Relaxed structures from a DFT study of one Sn atom on free-standing graphene with a trivacancy

They can include metastable forms and reference structures, such as a clean host or a free molecule. Learned potentials proposed many of the starting structures, and made any amorphous part.

A slab (C69Sn), relaxed in r2SCAN+rVV10:
70
Lattice="14.7285 0 0 -7.3642 12.7552 0 0 0 14" pbc="T T F"
C 7.363 10.446 6.134
C 4.9 1.532 6.243
C 9.825 1.532 6.248
C 7.363 1.555 6.24
C 3.644 2.184 6.25
C 6.132 2.264 6.233
C 8.594 2.264 6.236
C 3.668 3.637 6.243
C 11.058 3.637 6.246
C 6.137 3.689 6.225
C 8.589 3.689 6.227
C -2.455 4.359 6.244
C 2.452 4.359 6.243
C 4.9 4.387 6.229
C 7.363 4.417 6.218
C 9.825 4.387 6.232
C -2.465 5.788 6.239
C 2.462 5.788 6.239
C 4.918 5.832 6.224
C 9.807 5.832 6.224
C 7.363 5.86 6.208
C -3.691 6.527 6.233
C 3.688 6.527 6.234
C 6.148 6.59 6.21
C 8.578 6.59 6.21
C -3.694 7.957 6.244
C 3.691 7.957 6.247
C 6.159 8.054 6.208
C 8.566 8.054 6.206
C -4.917 8.718 6.241
C 4.914 8.717 6.245
C 7.363 8.858 6.182
C -5.996 11.076 6.235
C 5.993 11.076 6.238
C -4.96 12.7 6.228
C 4.957 12.699 6.234
C 4.909 0.122 6.263
C 7.363 0.131 6.254
C 9.817 0.122 6.27
C 2.396 1.41 6.284
C 12.33 1.41 6.288
C 11.082 2.184 6.255
C -1.23 3.631 6.285
C 1.227 3.631 6.283
C -0.001 4.34 6.285
C -0.001 5.768 6.26
C -1.228 6.483 6.25
C 1.225 6.483 6.251
C -1.225 7.902 6.254
C 1.222 7.902 6.256
C -2.447 8.622 6.255
C -0.002 8.613 6.259
C 2.444 8.622 6.26
C -2.429 10.033 6.263
C -0.002 10.037 6.264
C 2.426 10.033 6.269
C -4.893 10.144 6.268
C 4.89 10.144 6.274
C -3.629 10.743 6.265
C 3.626 10.743 6.272
C -1.214 10.751 6.264
C 1.211 10.751 6.268
C -3.675 12.144 6.262
C 3.672 12.144 6.269
C -1.225 12.17 6.262
C 1.222 12.17 6.266
C -1.205 2.198 6.384
C 1.202 2.197 6.381
C -0.001 1.515 6.569
Sn 7.362 12.471 7.866

A slab (C69Sn), relaxed in r2SCAN+rVV10:
70
Lattice="14.7285 0 0 -7.3642 12.7552 0 0 0 14" pbc="T T F"
C 9.809 5.825 6.125
C -3.679 6.522 6.136
C 8.586 6.531 6.106
C -3.657 7.936 6.116
C 8.616 7.956 6.1
C -4.881 8.645 6.101
C 6.102 3.67 6.244
C 8.557 3.697 6.217
C 7.333 4.397 6.19
C 9.788 4.414 6.198
C -2.455 5.818 6.223
C 7.354 5.823 6.156
C 6.137 6.542 6.223
C -1.193 7.923 6.245
C -2.416 8.621 6.174
C 7.424 8.702 6.187
C -2.397 10.038 6.197
C -4.849 10.069 6.154
C -3.599 10.725 6.187
C 4.895 0.108 6.29
C 7.354 0.14 6.338
C 4.861 1.518 6.306
C 7.327 1.559 6.3
C 6.093 2.253 6.273
C 8.549 2.279 6.309
C 3.635 3.615 6.347
C 11.007 3.72 6.314
C -2.482 4.412 6.331
C 4.869 4.36 6.285
C 0.012 5.798 6.343
C 4.903 5.803 6.286
C -1.21 6.508 6.266
C 6.174 7.981 6.266
C 0.038 8.64 6.328
C 7.48 10.155 6.32
C -1.181 10.76 6.278
C -5.972 10.862 6.258
C -3.684 12.127 6.276
C -1.225 12.171 6.294
C 2.341 1.377 6.445
C 3.601 2.164 6.36
C 1.191 3.624 6.442
C 2.424 4.347 6.372
C -0.013 4.375 6.42
C 2.457 5.782 6.365
C 1.242 6.508 6.361
C 3.689 6.515 6.351
C 1.263 7.938 6.379
C 3.72 7.95 6.41
C 4.952 8.685 6.411
C 0.045 10.062 6.35
C 1.222 12.199 6.44
C -4.962 12.689 6.355
C 9.769 1.585 6.451
C 10.98 2.319 6.481
C -1.26 3.706 6.475
C 2.496 8.661 6.451
C 2.509 10.089 6.545
C 1.262 10.781 6.461
C 9.793 0.17 6.557
C 1.131 2.18 6.58
C 4.999 10.114 6.616
C 6.261 10.787 6.649
C -1.291 2.318 6.708
C 3.73 10.816 6.718
C -0.105 1.57 6.828
C 12.168 1.644 6.769
C 3.656 12.254 6.826
C 12.149 0.288 7.099
Sn 6.662 12.49 7.901

A slab (C69Sn), relaxed in r2SCAN+rVV10:
70
Lattice="14.7285 0 0 -7.3642 12.7552 0 0 0 14" pbc="T T F"
C 2.387 0.179 6.469
C 12.34 0.18 6.472
C 2.437 1.565 6.636
C 4.892 1.554 6.641
C 9.835 1.554 6.645
C 12.289 1.566 6.641
C 4.869 0.14 6.653
C 7.363 0.139 6.676
C 9.858 0.141 6.654
C 7.363 1.552 6.653
C -1.218 2.332 6.738
C 1.216 2.331 6.735
C 3.67 2.271 6.677
C 6.13 2.255 6.657
C 8.597 2.255 6.661
C 11.056 2.271 6.684
C -1.228 3.738 6.709
C 1.227 3.739 6.705
C 3.675 3.689 6.713
C 6.132 3.666 6.715
C 8.595 3.667 6.719
C 11.052 3.689 6.722
C -2.46 4.424 6.725
C -0.001 4.443 6.73
C 2.459 4.424 6.716
C 4.903 4.379 6.743
C -1.245 10.786 6.747
C 1.244 10.786 6.745
C -3.767 12.204 6.654
C -1.248 12.195 6.694
C 1.246 12.195 6.693
C 3.764 12.205 6.656
C 7.363 4.366 6.76
C 9.824 4.379 6.751
C -2.459 5.834 6.779
C 2.458 5.834 6.77
C 4.902 5.79 6.825
C 9.825 5.789 6.832
C -0.001 5.856 6.762
C -3.689 6.523 6.844
C 3.688 6.524 6.835
C -1.232 6.553 6.789
C 1.231 6.553 6.785
C -1.236 7.969 6.821
C 1.235 7.969 6.817
C -0.001 8.673 6.802
C -2.495 10.089 6.836
C -0.001 10.087 6.763
C 2.493 10.089 6.832
C 0 1.697 6.904
C 7.363 5.774 6.87
C 6.13 6.472 6.918
C 8.597 6.472 6.923
C -3.694 7.939 6.922
C 3.693 7.939 6.914
C -2.474 8.666 6.875
C 2.473 8.666 6.869
C -3.738 10.787 6.873
C 3.736 10.787 6.87
Sn 7.362 12.402 7.002
C 6.127 7.869 7.083
C 8.6 7.869 7.087
C -4.922 8.622 7.065
C 4.921 8.622 7.059
C -4.952 10.054 7.15
C 4.951 10.055 7.146
C 7.363 8.514 7.227
C 7.363 9.879 7.497
C 6.17 10.635 7.53
C 8.557 10.635 7.531

A slab (C69Sn), relaxed in r2SCAN+rVV10:
70
Lattice="14.7285 0 0 -7.3642 12.7552 0 0 0 14" pbc="T T F"
C 2.422 0.19 6.456
C 2.448 1.581 6.556
C 3.668 2.285 6.638
C 4.861 0.142 6.689
C 7.335 0.142 6.74
C 4.882 1.559 6.652
C 7.342 1.557 6.732
C 1.208 2.328 6.668
C 6.116 2.262 6.701
C 1.215 3.735 6.681
C 3.666 3.7 6.688
C 2.447 4.427 6.687
C 4.891 4.389 6.745
C 2.446 5.836 6.743
C -3.761 12.199 6.689
C -1.265 12.193 6.744
C 9.799 0.149 6.78
C 12.191 0.213 6.842
C 9.804 1.562 6.791
C -1.229 2.315 6.843
C 8.571 2.263 6.774
C 11.025 2.282 6.825
C -1.241 3.723 6.793
C 6.118 3.674 6.75
C 8.575 3.673 6.818
C 11.032 3.695 6.835
C -2.473 4.415 6.826
C -0.014 4.432 6.752
C 7.346 4.373 6.824
C -0.014 5.847 6.78
C 4.89 5.799 6.809
C -1.243 6.544 6.838
C 1.216 6.547 6.769
C 3.675 6.531 6.799
C 3.681 7.949 6.842
C 1.218 7.962 6.79
C -0.016 8.664 6.813
C 2.453 8.661 6.802
C -0.02 10.081 6.789
C 2.466 10.08 6.793
C -1.259 10.782 6.792
C 1.217 10.783 6.771
C 3.699 10.777 6.82
C 1.205 12.195 6.76
C 3.679 12.202 6.811
C 12.259 1.583 6.854
C -0.003 1.671 6.854
C 9.805 4.383 6.856
C -2.469 5.824 6.859
C 7.348 5.782 6.917
C 9.811 5.791 6.929
C -3.698 6.515 6.93
C 6.117 6.482 6.908
C -1.247 7.96 6.864
C 4.913 8.64 6.932
C -2.48 8.658 6.941
C -2.501 10.08 6.896
C 4.95 10.075 6.921
C -3.737 10.78 6.948
Sn -7.037 12.394 6.942
C 8.583 6.475 7
C -3.698 7.928 7.002
C 6.115 7.884 7.006
C 8.589 7.871 7.15
C 6.204 10.691 7.086
C 7.346 8.525 7.189
C -4.921 8.608 7.151
C -4.937 10.036 7.245
C 7.349 9.906 7.343
C 8.557 10.603 7.544
